Relaxed structures from a DFT study of In on Si's site at the triple Shockley stacking fault (5,3) on (0001) in SiC (P63mc); 4H polytype

They can include metastable forms, forms that only their symmetry keeps from distorting, and reference structures, such as a clean host or a free molecule. Many lattices were held, and may come from another functional. Learned potentials proposed many of the starting structures, and made any amorphous part.

A periodic cell with the fault and a point defect at one site (144 C, 1 In and 143 Si atoms, charge -1), relaxed in r2SCAN:
288
Lattice="9.2277 -5.3276 0 0 10.6552 0 -1.538 -0.8879 30.1988" pbc="T T T"
Si 4.614 -2.664 0.013
Si 7.69 -2.664 0.015
Si 0 0 0.013
Si 3.076 0 0.012
Si 6.152 0 0.012
Si 1.537 2.664 0.012
Si 4.614 2.664 0.012
Si 7.69 2.664 0.012
Si 0 5.328 0.013
Si 3.075 5.328 0.012
Si 6.152 5.328 0.012
Si 1.538 7.992 0.015
C 4.614 -2.664 1.907
C 7.69 -2.663 1.908
C 0.001 0.001 1.907
C 3.076 0 1.906
C 6.152 0 1.906
C 1.538 2.665 1.906
C 4.614 2.664 1.906
C 7.69 2.665 1.906
C 0 5.328 1.907
C 3.076 5.328 1.906
C 6.153 5.328 1.906
C 1.538 7.992 1.908
Si 6.152 -3.551 2.529
Si 1.539 -0.887 2.528
Si 4.614 -0.888 2.528
Si 7.69 -0.887 2.528
Si 0.001 1.776 2.528
Si 3.076 1.776 2.527
Si 6.152 1.776 2.527
Si 1.538 4.44 2.528
Si 4.614 4.44 2.527
Si 7.69 4.44 2.528
Si 0 7.104 2.529
Si 3.076 7.104 2.528
C 6.152 -3.551 4.414
C 1.539 -0.887 4.414
C 4.614 -0.887 4.414
C 7.69 -0.887 4.414
C 0.001 1.776 4.414
C 3.076 1.776 4.413
C 6.152 1.776 4.413
C 1.538 4.44 4.414
C 4.614 4.44 4.413
C 7.69 4.44 4.414
C 0 7.104 4.414
C 3.076 7.104 4.414
Si 7.69 -4.439 5.045
Si 3.076 -1.775 5.045
Si 6.152 -1.775 5.045
Si 1.539 0.888 5.044
Si 4.614 0.888 5.044
Si 7.69 0.888 5.045
Si 0 3.552 5.045
Si 3.076 3.552 5.044
Si 6.152 3.552 5.044
Si 1.538 6.216 5.045
Si 4.614 6.216 5.045
Si 0 8.88 5.045
C 7.69 -4.44 6.934
C 3.076 -1.776 6.934
C 6.152 -1.776 6.934
C 1.538 0.888 6.934
C 4.614 0.888 6.934
C 7.69 0.888 6.934
C 0 3.552 6.934
C 3.076 3.552 6.934
C 6.152 3.552 6.934
C 1.538 6.215 6.934
C 4.614 6.215 6.934
C 0 8.879 6.934
Si 6.152 -3.552 7.56
Si 1.538 -0.888 7.56
Si 4.614 -0.888 7.56
Si 7.69 -0.888 7.56
Si 0 1.776 7.56
Si 3.076 1.776 7.561
Si 6.152 1.776 7.56
Si 1.538 4.44 7.56
Si 4.614 4.439 7.56
Si 7.69 4.44 7.56
Si 0 7.103 7.56
Si 3.076 7.103 7.56
C 6.152 -3.552 9.442
C 1.539 -0.888 9.442
C 4.614 -0.887 9.442
C 7.69 -0.888 9.442
C 0.001 1.776 9.442
C 3.076 1.776 9.443
C 6.152 1.776 9.442
C 1.539 4.439 9.442
C 4.614 4.439 9.442
C 7.69 4.439 9.442
C 0 7.103 9.442
C 3.076 7.103 9.442
Si 4.614 -2.663 10.072
Si 7.691 -2.664 10.072
Si 0.001 0 10.073
Si 3.076 0 10.074
Si 6.152 0 10.073
Si 1.539 2.664 10.074
Si 4.614 2.664 10.074
Si 7.69 2.663 10.072
Si 0.001 5.327 10.072
Si 3.076 5.327 10.073
Si 6.152 5.327 10.072
Si 1.538 7.992 10.072
C 4.615 -2.663 11.952
C 7.692 -2.665 11.951
C 0.001 0 11.954
C 3.077 0 11.955
C 6.153 0 11.954
C 1.539 2.663 11.955
C 4.615 2.663 11.955
C 7.69 2.663 11.952
C 0.002 5.327 11.952
C 3.077 5.327 11.954
C 6.152 5.327 11.952
C 1.539 7.992 11.952
Si 7.689 -4.441 12.583
Si 3.077 -1.776 12.585
Si 6.155 -1.777 12.583
Si 1.54 0.888 12.588
Si 4.614 0.888 12.588
Si 7.692 0.886 12.583
Si 0.001 3.551 12.585
Si 3.077 3.55 12.589
Si 6.153 3.551 12.585
Si 1.54 6.217 12.583
Si 4.614 6.217 12.583
Si -0.001 8.878 12.583
C 7.688 -4.443 14.461
C 3.078 -1.775 14.464
C 6.158 -1.778 14.461
C 1.54 0.888 14.468
C 4.615 0.888 14.468
C 7.695 0.885 14.461
C 0.002 3.551 14.464
C 3.078 3.551 14.469
C 6.153 3.551 14.464
C 1.541 6.22 14.461
C 4.615 6.22 14.461
C -0.002 8.877 14.461
Si 6.153 -3.552 15.097
Si 1.534 -0.891 15.093
Si 4.621 -0.891 15.093
Si 7.693 -0.89 15.099
Si -0.004 1.772 15.093
Si 3.077 1.775 15.115
Si 6.159 1.772 15.093
Si 1.54 4.446 15.093
Si 4.615 4.446 15.093
Si 7.689 4.438 15.099
Si 0.002 7.103 15.097
Si 3.078 7.106 15.099
C 6.153 -3.553 16.976
C 1.528 -0.898 16.963
C 4.627 -0.897 16.963
C 7.693 -0.889 16.982
C -0.012 1.77 16.963
C 3.077 1.775 17.003
C 6.167 1.77 16.963
C 7.69 4.438 16.982
C 1.537 4.453 16.963
C 4.617 4.453 16.963
C 0.001 7.103 16.976
C 3.077 7.105 16.982
Si 4.618 -2.668 17.62
Si 7.686 -2.665 17.62
Si 0.003 0 17.613
Si 3.077 -0.037 17.604
Si 6.151 0 17.613
Si 1.507 2.681 17.604
Si 4.647 2.681 17.604
Si 7.696 2.662 17.62
Si -0.001 5.332 17.62
Si 3.077 5.325 17.613
Si 6.155 5.332 17.62
Si 1.536 7.987 17.62
C 3.077 -0.226 19.429
C 1.344 2.775 19.429
C 4.809 2.775 19.429
C 4.626 -2.7 19.512
C 7.654 -2.658 19.512
C 0.009 0.004 19.506
C 6.145 0.004 19.506
C 7.727 2.671 19.513
C 3.077 5.318 19.506
C -0.024 5.355 19.512
C 6.177 5.355 19.513
C 1.527 7.955 19.512
Si 6.152 -3.553 20.139
Si 1.539 -0.925 20.123
Si 4.614 -0.925 20.123
Si 7.681 -0.884 20.131
Si -0.03 1.793 20.123
Si 6.184 1.793 20.123
Si 7.7 4.444 20.131
Si 1.508 4.457 20.123
Si 4.646 4.456 20.123
Si 0.001 7.103 20.139
Si 3.076 7.092 20.131
In 3.076 1.775 20.152
C 6.152 -3.553 22.034
C 1.538 -0.887 22.028
C 4.614 -0.887 22.028
C 7.688 -0.888 22.027
C 0.001 1.774 22.028
C 6.151 1.774 22.028
C 1.539 4.438 22.028
C 4.613 4.438 22.028
C 7.691 4.439 22.027
C 0 7.102 22.034
C 3.076 7.101 22.027
C 3.076 1.775 22.277
Si 3.076 -1.775 22.648
Si 0.002 3.55 22.648
Si 6.15 3.55 22.648
Si 7.693 -4.44 22.652
Si 6.15 -1.775 22.652
Si 1.534 0.885 22.695
Si 4.617 0.885 22.695
Si 7.687 0.888 22.652
Si 3.076 3.555 22.695
Si 1.539 6.212 22.652
Si 4.613 6.212 22.652
Si 0.002 8.88 22.652
C 7.688 -4.443 24.549
C 3.076 -1.775 24.547
C 6.155 -1.777 24.549
C 7.692 0.885 24.549
C 0.001 3.55 24.547
C 6.151 3.55 24.547
C 1.539 6.218 24.549
C 4.612 6.218 24.549
C -0.003 8.879 24.549
C 1.518 0.876 24.585
C 4.634 0.876 24.585
C 3.076 3.575 24.586
Si 4.615 -2.662 25.172
Si 7.691 -2.667 25.172
Si -0.009 -0.006 25.191
Si 3.076 -0.001 25.183
Si 6.161 -0.006 25.191
Si 1.538 2.663 25.183
Si 4.614 2.663 25.183
Si 7.689 2.661 25.172
Si 0.003 5.327 25.172
Si 3.076 5.338 25.191
Si 6.149 5.327 25.172
Si 1.537 7.993 25.172
C 4.615 -2.662 27.073
C 7.691 -2.666 27.073
C -0.007 -0.004 27.085
C 3.076 -0.001 27.08
C 6.159 -0.004 27.085
C 1.537 2.664 27.08
C 4.615 2.664 27.08
C 7.689 2.662 27.073
C 0.002 5.328 27.073
C 3.076 5.336 27.085
C 6.149 5.327 27.073
C 1.537 7.993 27.073
Si 7.687 -4.441 27.695
Si 3.076 -1.776 27.693
Si 6.154 -1.778 27.695
Si 1.536 0.887 27.694
Si 4.616 0.886 27.694
Si 7.693 0.887 27.695
Si 0 3.552 27.693
Si 3.076 3.554 27.694
Si 6.152 3.551 27.693
Si 1.537 6.219 27.695
Si 4.614 6.219 27.695
Si -0.003 8.877 27.695
C 7.688 -4.439 29.585
C 3.076 -1.777 29.584
C 6.152 -1.777 29.585
C 1.537 0.888 29.585
C 4.614 0.888 29.585
C 7.691 0.889 29.585
C -0.001 3.553 29.584
C 3.076 3.553 29.584
C 6.153 3.553 29.584
C 1.536 6.217 29.585
C 4.615 6.217 29.585
C 0 8.878 29.585

A periodic cell with the fault and a point defect at one site (144 C, 1 In and 143 Si atoms, charge -1), relaxed in r2SCAN:
288
Lattice="9.2277 -5.3276 0 0 10.6552 0 -1.538 -0.8879 30.1988" pbc="T T T"
Si 7.686 -2.664 0.007
Si 0.003 0.001 0.001
Si 6.151 0.001 0.001
Si 7.696 2.663 0.007
Si -0.001 5.333 0.007
Si 3.077 5.326 0.001
Si 6.155 5.333 0.007
Si 1.536 7.988 0.007
Si 4.618 7.988 0.007
C 3.077 -0.224 1.817
C 1.345 2.776 1.817
C 4.809 2.776 1.816
C 4.627 -2.699 1.899
C 7.654 -2.656 1.899
C 0.009 0.005 1.894
C 6.145 0.005 1.894
C 7.727 2.672 1.899
C 3.077 5.319 1.894
C -0.023 5.356 1.899
C 6.178 5.356 1.899
C 1.527 7.956 1.899
Si 6.153 -3.551 2.525
Si 1.539 -0.924 2.51
Si 4.614 -0.924 2.51
Si 7.682 -0.882 2.518
Si -0.03 1.795 2.51
In 3.077 1.776 2.539
Si 6.184 1.795 2.51
Si 7.7 4.445 2.519
Si 1.507 4.458 2.51
Si 4.647 4.458 2.51
Si 0.001 7.104 2.525
Si 3.077 7.094 2.518
C 6.153 -3.551 4.418
C 1.539 -0.887 4.414
C 4.614 -0.887 4.414
C 7.689 -0.887 4.414
C 0.002 1.776 4.414
C 6.151 1.776 4.414
C 1.539 4.439 4.414
C 4.614 4.439 4.414
C 7.692 4.441 4.414
C 0.001 7.104 4.418
C 3.077 7.102 4.414
C 3.077 1.776 4.665
Si 7.692 -4.438 5.042
Si 3.076 -1.774 5.042
Si 6.15 -1.775 5.042
Si 7.688 0.89 5.042
Si 0.002 3.551 5.042
Si 6.151 3.551 5.042
Si 1.538 6.213 5.042
Si 4.615 6.213 5.042
Si 0.003 8.88 5.042
Si 1.534 0.885 5.087
Si 4.619 0.885 5.086
Si 3.076 3.558 5.086
C 7.687 -4.441 6.944
C 3.075 -1.773 6.946
C 6.154 -1.778 6.944
C 7.692 0.887 6.944
C 0.002 3.55 6.946
C 6.149 3.55 6.946
C 1.537 6.218 6.944
C 4.614 6.218 6.944
C -0.003 8.877 6.944
C 1.516 0.875 6.98
C 4.635 0.875 6.98
C 3.076 3.576 6.98
Si 6.151 -3.552 7.562
Si 1.532 -0.893 7.575
Si 4.618 -0.893 7.575
Si 7.691 -0.889 7.562
Si -0.007 1.774 7.575
Si 3.076 1.776 7.558
Si 6.158 1.774 7.575
Si 1.536 4.446 7.575
Si 4.615 4.446 7.575
Si 7.688 4.439 7.562
Si 0 7.103 7.562
Si 3.076 7.105 7.562
C 6.151 -3.552 9.457
C 1.537 -0.894 9.465
C 4.613 -0.894 9.465
C 7.688 -0.888 9.457
C -0.005 1.778 9.465
C 3.075 1.776 9.458
C 6.156 1.778 9.465
C 1.533 4.442 9.465
C 4.618 4.442 9.465
C 7.69 4.44 9.457
C -0.001 7.103 9.457
C 3.075 7.102 9.457
Si 4.613 -2.667 10.081
Si 7.687 -2.662 10.081
Si 0 0 10.08
Si 3.075 -0.001 10.08
Si 6.151 0 10.08
Si 1.537 2.664 10.08
Si 4.613 2.664 10.08
Si 7.691 2.665 10.081
Si -0.003 5.328 10.081
Si 3.075 5.327 10.08
Si 6.154 5.328 10.081
Si 1.537 7.988 10.081
C 4.613 -2.666 11.972
C 7.687 -2.663 11.972
C -0.001 0 11.972
C 3.075 0 11.972
C 6.151 0 11.972
C 1.537 2.664 11.972
C 4.613 2.664 11.972
C 7.691 2.665 11.972
C -0.002 5.328 11.972
C 3.075 5.327 11.972
C 6.153 5.328 11.972
C 1.537 7.989 11.972
Si 7.69 -4.439 12.594
Si 3.075 -1.777 12.593
Si 6.15 -1.776 12.594
Si 1.538 0.888 12.593
Si 4.613 0.888 12.593
Si 7.689 0.888 12.594
Si -0.001 3.552 12.593
Si 3.075 3.551 12.593
Si 6.152 3.552 12.593
Si 1.537 6.215 12.594
Si 4.614 6.215 12.594
Si 0 8.879 12.594
C 7.69 -4.439 14.483
C 3.076 -1.776 14.482
C 6.151 -1.776 14.483
C 1.538 0.888 14.483
C 4.613 0.888 14.483
C 7.689 0.888 14.483
C -0.001 3.552 14.482
C 3.076 3.552 14.482
C 6.152 3.552 14.482
C 1.537 6.215 14.483
C 4.614 6.215 14.483
C 0 8.879 14.483
Si 6.151 -3.552 15.106
Si 1.538 -0.888 15.106
Si 4.613 -0.888 15.106
Si 7.689 -0.888 15.106
Si 0 1.776 15.106
Si 3.075 1.776 15.106
Si 6.151 1.776 15.106
Si 1.537 4.439 15.106
Si 4.613 4.439 15.106
Si 7.69 4.44 15.106
Si 0 7.103 15.106
Si 3.075 7.103 15.106
C 6.152 -3.552 16.992
C 1.538 -0.888 16.992
C 4.614 -0.888 16.992
C 7.69 -0.888 16.992
C 0 1.776 16.992
C 3.076 1.776 16.992
C 6.152 1.776 16.992
C 1.538 4.439 16.992
C 4.614 4.439 16.992
C 7.69 4.44 16.992
C 0 7.103 16.992
C 3.076 7.103 16.992
Si 4.614 -2.664 17.622
Si 7.69 -2.664 17.622
Si 0 0 17.622
Si 3.076 0 17.623
Si 6.152 0 17.622
Si 1.538 2.664 17.623
Si 4.614 2.664 17.622
Si 7.689 2.664 17.622
Si 0 5.327 17.622
Si 3.076 5.327 17.622
Si 6.152 5.327 17.622
Si 1.538 7.991 17.622
C 4.614 -2.664 19.512
C 7.69 -2.664 19.512
C 0 0 19.512
C 3.076 0 19.512
C 6.152 -0.001 19.512
C 1.538 2.663 19.512
C 4.613 2.663 19.512
C 7.689 2.663 19.512
C 0 5.327 19.512
C 3.076 5.327 19.512
C 6.151 5.327 19.512
C 1.538 7.991 19.512
Si 6.152 -3.552 20.138
Si 1.538 -0.888 20.138
Si 4.613 -0.888 20.138
Si 7.69 -0.889 20.138
Si 0 1.775 20.138
Si 3.075 1.775 20.138
Si 6.151 1.775 20.138
Si 1.538 4.439 20.138
Si 4.613 4.439 20.138
Si 7.689 4.439 20.138
Si 0 7.103 20.138
Si 3.076 7.103 20.138
C 6.152 -3.553 22.019
C 1.537 -0.889 22.02
C 4.613 -0.889 22.02
C 7.69 -0.889 22.019
C 0 1.775 22.02
C 3.075 1.775 22.02
C 6.151 1.775 22.019
C 1.537 4.439 22.02
C 4.613 4.439 22.019
C 7.689 4.439 22.02
C -0.001 7.103 22.019
C 3.075 7.103 22.019
Si 6.152 -1.777 22.648
Si 7.689 0.887 22.648
Si 6.151 3.551 22.648
Si 1.537 6.215 22.648
Si 4.613 6.215 22.648
Si 7.689 -4.441 22.65
Si 3.075 -1.776 22.65
Si 1.537 0.887 22.651
Si 4.613 0.887 22.65
Si 0 3.551 22.65
Si 3.075 3.551 22.65
Si -0.001 8.879 22.65
C 7.689 -4.441 24.531
C 3.076 -1.776 24.531
C 6.152 -1.777 24.527
C 1.538 0.887 24.531
C 4.614 0.887 24.531
C 7.69 0.887 24.527
C 0 3.551 24.531
C 3.075 3.551 24.531
C 6.151 3.551 24.527
C 1.538 6.216 24.527
C 4.614 6.215 24.527
C -0.001 8.879 24.531
Si 4.616 -2.665 25.164
Si 7.689 -2.664 25.167
Si 0.001 0 25.17
Si 3.075 0 25.17
Si 6.153 -0.002 25.164
Si 1.538 2.662 25.17
Si 4.614 2.663 25.167
Si 7.688 2.662 25.164
Si 0 5.329 25.164
Si 3.075 5.329 25.164
Si 6.15 5.325 25.164
Si 1.538 7.991 25.167
C 4.619 -2.666 27.047
C 6.156 -0.003 27.047
C 7.685 2.662 27.047
C 0.001 5.332 27.047
C 3.075 5.332 27.047
C 6.148 5.324 27.047
C 7.691 -2.664 27.051
C 0 0 27.055
C 3.076 0 27.055
C 1.538 2.663 27.055
C 4.613 2.663 27.051
C 1.538 7.992 27.051
Si 7.684 -4.443 27.679
Si 3.082 -1.779 27.679
Si 6.155 -1.777 27.685
Si 1.538 0.888 27.701
Si 4.62 0.884 27.679
Si 7.69 0.888 27.682
Si 0.001 3.558 27.679
Si 3.076 3.558 27.679
Si 6.15 3.55 27.685
Si 1.538 6.218 27.685
Si 4.614 6.215 27.682
Si -0.005 8.876 27.679
C 7.677 -4.445 29.548
C 3.088 -1.785 29.548
C 4.628 0.883 29.548
C -0.001 3.566 29.548
C 3.079 3.566 29.548
C -0.01 8.871 29.548
C 6.154 -1.777 29.567
C 1.539 0.888 29.588
C 7.691 0.888 29.561
C 6.151 3.551 29.567
C 1.539 6.217 29.567
C 4.615 6.216 29.561
Si 1.539 -0.924 30.191
Si -0.031 1.794 30.19
Si 3.108 1.794 30.19

A periodic cell with the fault and a point defect at one site (144 C, 1 In and 143 Si atoms, charge -1), relaxed in r2SCAN:
288
Lattice="9.2277 -5.3276 0 0 10.6552 0 -1.538 -0.8879 30.1988" pbc="T T T"
Si 4.629 -2.67 0.002
In 0.002 0.001 0.014
Si 6.154 0.001 0.003
Si 4.603 2.658 0.002
Si 0.002 5.343 0.002
Si 3.078 5.329 0.003
C 4.62 -2.664 1.902
C 7.698 -2.661 1.902
C 3.077 -0.004 1.901
C 6.154 0.001 1.905
C 1.535 2.667 1.902
C 4.613 2.663 1.902
C 7.688 2.669 1.902
C 0.003 5.333 1.902
C 3.078 5.329 1.905
C 6.155 5.323 1.902
C 1.545 7.997 1.902
C 0.003 0.002 2.143
Si 6.16 -3.554 2.517
Si 4.615 -0.888 2.523
Si 7.694 -0.886 2.523
Si 3.072 1.774 2.517
Si 6.153 1.779 2.524
Si 1.539 4.441 2.524
Si 4.617 4.44 2.523
Si 0.002 7.112 2.517
Si 3.079 7.107 2.523
Si 1.544 -0.888 2.569
Si 0.002 1.781 2.569
Si 7.689 4.439 2.569
C 6.156 -3.552 4.416
C 4.618 -0.89 4.42
C 7.693 -0.883 4.42
C 3.075 1.775 4.416
C 6.15 1.777 4.42
C 1.539 4.444 4.42
C 4.614 4.438 4.42
C 0.002 7.108 4.416
C 3.082 7.104 4.42
C 1.559 -0.898 4.458
C 0.002 1.8 4.458
C 7.672 4.43 4.458
Si 6.157 -1.775 5.043
Si 4.614 0.886 5.043
Si 7.691 0.892 5.043
Si 3.075 3.552 5.043
Si 1.541 6.22 5.043
Si 4.618 6.214 5.043
Si 7.692 -4.439 5.055
Si 3.087 -1.78 5.062
Si 1.54 0.889 5.056
Si 6.144 3.547 5.062
Si 0.002 3.564 5.062
Si 0.002 8.88 5.055
C 6.155 -1.776 6.943
C 4.613 0.886 6.944
C 7.69 0.891 6.944
C 3.074 3.552 6.944
C 1.54 6.218 6.944
C 4.616 6.214 6.944
C 7.69 -4.439 6.952
C 3.084 -1.779 6.956
C 1.54 0.889 6.952
C 6.145 3.548 6.956
C 0.001 3.561 6.956
C 0.001 8.879 6.952
Si 6.153 -3.551 7.565
Si 1.541 -0.889 7.567
Si 4.618 -0.889 7.567
Si 7.69 -0.884 7.567
Si 0.001 1.779 7.567
Si 3.076 1.776 7.565
Si 6.15 1.774 7.567
Si 1.539 4.444 7.567
Si 4.611 4.439 7.567
Si 7.688 4.439 7.566
Si 0.001 7.104 7.565
Si 3.079 7.102 7.566
C 6.151 -3.551 9.456
C 1.539 -0.888 9.457
C 4.616 -0.887 9.457
C 7.689 -0.887 9.457
C 0 1.777 9.457
C 3.077 1.777 9.456
C 6.152 1.774 9.457
C 1.54 4.441 9.457
C 4.612 4.44 9.457
C 7.689 4.439 9.457
C 0 7.103 9.456
C 3.077 7.102 9.457
Si 4.614 -2.663 10.079
Si 7.69 -2.663 10.078
Si 0 0 10.078
Si 3.077 0 10.078
Si 6.152 0 10.081
Si 1.539 2.665 10.078
Si 4.614 2.664 10.079
Si 7.69 2.663 10.078
Si 0 5.328 10.079
Si 3.076 5.328 10.081
Si 6.152 5.328 10.079
Si 1.539 7.991 10.079
C 4.614 -2.663 11.968
C 7.689 -2.663 11.968
C 0 0 11.968
C 3.076 0 11.968
C 6.152 0 11.97
C 1.538 2.664 11.968
C 4.614 2.664 11.968
C 7.69 2.664 11.968
C 0 5.328 11.968
C 3.076 5.328 11.97
C 6.151 5.328 11.968
C 1.538 7.991 11.968
Si 7.69 -4.44 12.591
Si 3.076 -1.776 12.592
Si 6.152 -1.776 12.592
Si 1.538 0.888 12.591
Si 4.614 0.888 12.592
Si 7.69 0.888 12.592
Si 0 3.552 12.592
Si 3.076 3.552 12.592
Si 6.152 3.552 12.592
Si 1.538 6.216 12.592
Si 4.614 6.216 12.592
Si 0 8.88 12.591
C 7.689 -4.44 14.479
C 3.075 -1.776 14.479
C 6.151 -1.776 14.479
C 1.538 0.888 14.479
C 4.613 0.888 14.479
C 7.689 0.888 14.479
C 0 3.552 14.479
C 3.076 3.552 14.479
C 6.152 3.552 14.479
C 1.537 6.216 14.479
C 4.614 6.216 14.479
C 0 8.88 14.479
Si 6.152 -3.552 15.105
Si 1.537 -0.888 15.104
Si 4.613 -0.888 15.105
Si 7.689 -0.888 15.104
Si -0.001 1.776 15.104
Si 3.075 1.776 15.104
Si 6.151 1.776 15.105
Si 1.537 4.44 15.104
Si 4.614 4.44 15.104
Si 7.689 4.44 15.104
Si -0.001 7.104 15.104
Si 3.075 7.104 15.104
C 6.152 -3.552 16.989
C 1.537 -0.888 16.988
C 4.613 -0.888 16.989
C 7.689 -0.888 16.988
C -0.001 1.776 16.989
C 3.075 1.776 16.988
C 6.151 1.776 16.989
C 1.537 4.44 16.989
C 4.614 4.44 16.989
C 7.689 4.44 16.989
C -0.001 7.104 16.988
C 3.075 7.104 16.988
Si 4.614 -2.664 17.621
Si 7.689 -2.664 17.621
Si -0.001 0 17.621
Si 3.075 0 17.621
Si 6.151 0 17.621
Si 1.537 2.664 17.621
Si 4.613 2.664 17.621
Si 7.689 2.664 17.622
Si -0.001 5.328 17.621
Si 3.076 5.328 17.621
Si 6.151 5.328 17.622
Si 1.537 7.992 17.621
C 4.613 -2.664 19.508
C 7.689 -2.664 19.509
C -0.001 0 19.51
C 3.075 0 19.508
C 6.151 0.001 19.508
C 1.537 2.663 19.508
C 4.613 2.664 19.509
C 7.689 2.664 19.51
C -0.001 5.328 19.508
C 3.076 5.328 19.508
C 6.151 5.327 19.51
C 1.537 7.991 19.509
Si 6.151 -3.552 20.138
Si 1.537 -0.888 20.138
Si 4.613 -0.888 20.134
Si 7.689 -0.887 20.137
Si -0.001 1.776 20.138
Si 3.075 1.776 20.137
Si 6.151 1.776 20.138
Si 1.537 4.44 20.134
Si 4.613 4.44 20.138
Si 7.689 4.44 20.139
Si -0.001 7.104 20.138
Si 3.076 7.103 20.137
C 6.151 -3.552 22.018
C 1.537 -0.888 22.018
C 4.613 -0.888 22.011
C 7.689 -0.887 22.016
C -0.001 1.776 22.018
C 3.074 1.775 22.016
C 6.151 1.776 22.018
C 1.537 4.439 22.011
C 4.613 4.439 22.018
C 7.689 4.439 22.019
C -0.001 7.103 22.018
C 3.076 7.103 22.016
Si 3.078 -1.776 22.646
Si 6.149 -1.774 22.646
Si 4.612 0.885 22.646
Si 0.001 3.553 22.646
Si 3.073 3.552 22.646
Si 1.538 6.213 22.646
Si 7.689 -4.44 22.652
Si 1.537 0.887 22.651
Si 7.689 0.888 22.651
Si 6.151 3.552 22.652
Si 4.613 6.215 22.651
Si -0.001 8.879 22.652
C 7.69 -4.437 24.531
C 3.081 -1.775 24.522
C 6.149 -1.771 24.522
C 1.537 0.888 24.53
C 4.611 0.883 24.522
C 7.69 0.889 24.53
C 0.003 3.557 24.522
C 3.07 3.552 24.522
C 6.149 3.55 24.531
C 1.54 6.211 24.522
C 4.614 6.215 24.53
C 0.002 8.878 24.531
Si 4.617 -2.664 25.167
Si 7.69 -2.651 25.155
Si -0.001 0 25.172
Si 3.074 -0.002 25.167
Si 6.15 0.003 25.167
Si 1.535 2.664 25.167
Si 4.603 2.658 25.155
Si 7.69 2.664 25.172
Si 0.002 5.331 25.167
Si 3.078 5.325 25.167
Si 6.152 5.328 25.172
Si 1.549 7.985 25.155
C 7.691 -2.635 27.024
C 4.59 2.65 27.024
C 1.564 7.978 27.024
C 4.624 -2.665 27.055
C -0.002 -0.001 27.057
C 3.071 -0.006 27.055
C 6.149 0.009 27.055
C 1.53 2.663 27.055
C 7.69 2.667 27.057
C 0.004 5.337 27.055
C 3.082 5.321 27.055
C 6.155 5.327 27.057
Si 7.691 -4.403 27.672
Si 3.085 -1.783 27.685
Si 6.156 -1.765 27.685
Si 1.531 0.885 27.69
Si 4.604 0.886 27.685
Si 7.69 0.897 27.69
Si 3.069 3.544 27.686
Si 6.121 3.534 27.672
Si -0.002 3.563 27.686
Si 1.549 6.214 27.685
Si 4.622 6.212 27.69
Si 0.032 8.862 27.672
C 7.692 -4.218 29.493
C 5.963 3.443 29.493
C 0.192 8.77 29.493
C 3.114 -1.786 29.572
C 6.145 -1.737 29.572
C 1.529 0.883 29.575
C 4.587 0.863 29.572
C 7.691 0.901 29.575
C 3.041 3.541 29.572
C 0.01 3.591 29.572
C 1.568 6.191 29.572
C 4.626 6.21 29.575
Si 6.159 -3.511 30.191
Si 1.571 -0.911 30.191
Si -0.004 1.816 30.192
Si 6.117 1.762 30.191
Si 4.585 4.416 30.192
Si 0.038 7.09 30.191
